Relaxed surfaces of KHfO3 (Pm-3m)

Miller indices refer to the conventional cell with roughly a = 4.2 Å. A slab's termination, or an adsorbate's site, needn't be the most stable one. Unless it was free, the lattice is the bulk crystal's, which may come from another functional.

A (110) slab (4 Hf, 4 K and 12 O atoms, net moment 2 μB), relaxed in r2SCAN with the first 10 atoms held:
20
Lattice="4.1552 0 0 0 5.8763 0 0 0 25.8436" pbc="T T F"
O 0 0 10.718
Hf 2.078 0 10.718
K 0 2.938 10.718
O 2.078 1.469 12.187
O 2.078 4.407 12.187
K 0 0 13.656
O 0 2.938 13.656
Hf 2.078 2.938 13.656
O 2.078 1.469 15.125
O 2.078 4.407 15.125
O 0 2.938 7.267
Hf 2.078 2.938 7.851
K 0 0 8.02
O 2.078 1.441 8.986
O 2.078 4.436 8.986
Hf 2.078 0 16.359
K 0 2.938 16.42
O 0 0 16.665
O 2.078 0.638 18.652
O 2.078 5.238 18.652
